Relaxed point defects in BiPO4 (I41/amd)

Each is one defect in a periodic cell, named by the atoms that it adds and removes. Nearby atoms may have rearranged, and its site needn't be the most stable one. Unless it was free, the lattice is the bulk crystal's, which may come from another functional.

F in place of one O atom (Bi12FO47P12, charge -1), loosely relaxed in r2SCAN:
72
Lattice="7.1155 -7.1155 0 3.5577 -3.5577 9.2993 -3.5577 -10.6732 3.0998" pbc="T T T"
Bi 0.051 -1.804 0.696
P 3.582 -5.347 0.776
O -0.037 -4.139 1.36
O 3.576 -11.25 1.736
O 3.595 -6.553 1.745
O 3.587 -4.132 1.733
Bi 3.605 -8.919 2.335
P -0.017 -5.352 2.304
O 1.256 -8.861 2.932
O 5.904 -8.85 2.888
O -1.136 -8.635 2.88
O 1.209 -1.754 2.893
O -1.199 -12.697 3.295
O 1.209 -12.455 3.317
O 5.881 -12.505 3.255
O 1.183 -5.339 3.265
F -2.53 -10.502 3.752
Bi 3.544 -12.543 3.892
P 7.111 -8.859 3.85
P 0.032 -8.817 3.873
Bi 3.586 -5.325 3.867
O 3.534 -14.837 4.452
O 3.593 -10.123 4.465
O 3.599 -7.702 4.457
O -0.032 -10.054 4.789
O 7.111 -10.078 4.798
O 7.103 -7.65 4.811
O 0.062 -7.641 4.879
Bi -0.021 -12.45 5.436
Bi 7.108 -12.439 5.403
P 3.575 -8.911 5.42
P 3.355 -16.055 5.508
O 4.754 -12.449 6.027
O 2.273 -5.454 5.964
O 4.7 -5.368 6.012
O 2.336 -12.468 6.053
O 2.354 -8.91 6.364
O 4.782 -8.903 6.39
O 4.677 -15.947 6.472
O 2.257 -15.613 6.609
P 3.469 -5.388 6.934
P 3.555 -12.446 6.995
Bi -0.115 -8.876 6.971
Bi 7.153 -8.875 6.974
O -0.036 -13.653 7.572
O 7.074 -13.654 7.558
O -0.009 -11.231 7.572
O 7.11 -11.233 7.557
O 3.545 -11.221 7.939
O 3.513 -6.592 7.906
O 3.393 -4.172 7.854
O 3.606 -13.622 7.992
Bi 3.539 -15.933 8.51
P -0.013 -12.441 8.536
P 7.099 -12.442 8.518
Bi 3.532 -8.912 8.486
O 5.906 -15.987 9.128
O 1.21 -8.911 9.105
O 5.926 -8.903 9.123
O 8.353 -8.927 9.118
O 5.898 -19.545 9.49
O 1.211 -12.459 9.481
O 8.314 -12.464 9.464
O 5.895 -12.42 9.485
P 7.126 -16.013 10.076
Bi 3.589 -12.412 10.09
O 3.582 -10.109 10.625
O 3.657 -17.254 10.661
O 3.469 -14.814 10.768
O 7.117 -17.231 11.028
P 3.563 -16.075 11.644
Bi 7.207 -19.605 11.693

F in place of one O atom (Bi12FO47P12, atomic moments summing to 0.8 μB), loosely relaxed in r2SCAN:
72
Lattice="7.1155 -7.1155 0 3.5577 -3.5577 9.2993 -3.5577 -10.6732 3.0998" pbc="T T T"
Bi -0.023 -1.667 0.61
P 3.567 -5.342 0.739
O -0.008 -4.18 1.373
O 3.578 -11.225 1.744
O 3.606 -6.55 1.707
O 3.53 -4.126 1.685
Bi 3.592 -8.899 2.313
P -0.014 -5.377 2.323
O -1.225 -8.915 2.946
O 5.903 -8.83 2.853
O 1.21 -1.759 2.86
O 1.206 -8.948 2.951
O 5.888 -12.503 3.284
O -1.219 -12.443 3.287
O 1.208 -12.423 3.302
O 1.196 -5.388 3.289
Bi 3.546 -12.426 3.849
P 7.114 -8.862 3.812
Bi 3.516 -5.352 3.819
P -0.01 -8.918 3.898
O 3.595 -14.796 4.429
O 3.595 -10.116 4.443
O 3.565 -7.703 4.43
O 7.096 -10.08 4.771
O 0.01 -7.696 4.848
O 7.134 -7.65 4.78
O -0.053 -10.114 4.88
F 3.715 -17.125 5.058
Bi 7.086 -12.481 5.392
P 3.572 -8.903 5.402
Bi -0.042 -12.448 5.456
P 3.615 -15.673 5.651
O 2.327 -5.49 5.883
O 4.769 -5.5 5.902
O 2.33 -12.452 6.038
O 4.747 -12.46 6.048
O 2.362 -8.913 6.356
O 4.781 -8.895 6.362
O 2.355 -15.706 6.476
O 4.834 -15.605 6.539
P 3.543 -5.461 6.835
Bi 7.113 -8.917 6.912
P 3.534 -12.434 7.004
Bi 0.062 -8.865 7.013
O 7.133 -13.655 7.546
O 7.125 -11.235 7.526
O -0.028 -13.691 7.578
O -0.017 -11.261 7.6
O 3.543 -4.197 7.687
O 3.53 -6.614 7.851
O 3.524 -13.621 7.995
O 3.535 -11.213 7.95
P -0.01 -12.484 8.54
P 7.111 -12.436 8.498
Bi 3.559 -15.973 8.649
Bi 3.585 -8.896 8.551
O 5.917 -15.979 9.132
O 1.224 -8.894 9.13
O 5.914 -8.941 9.081
O 8.34 -8.892 9.093
O 5.898 -12.434 9.448
O 5.897 -19.61 9.508
O 1.199 -12.497 9.504
O 8.321 -12.434 9.454
P 7.127 -16.007 10.092
Bi 3.551 -12.422 10.088
O 3.569 -17.221 10.695
O 3.538 -14.799 10.679
O 3.56 -10.154 10.67
O 7.107 -17.205 11.05
Bi 7.103 -19.741 11.615
P 3.557 -16.008 11.652
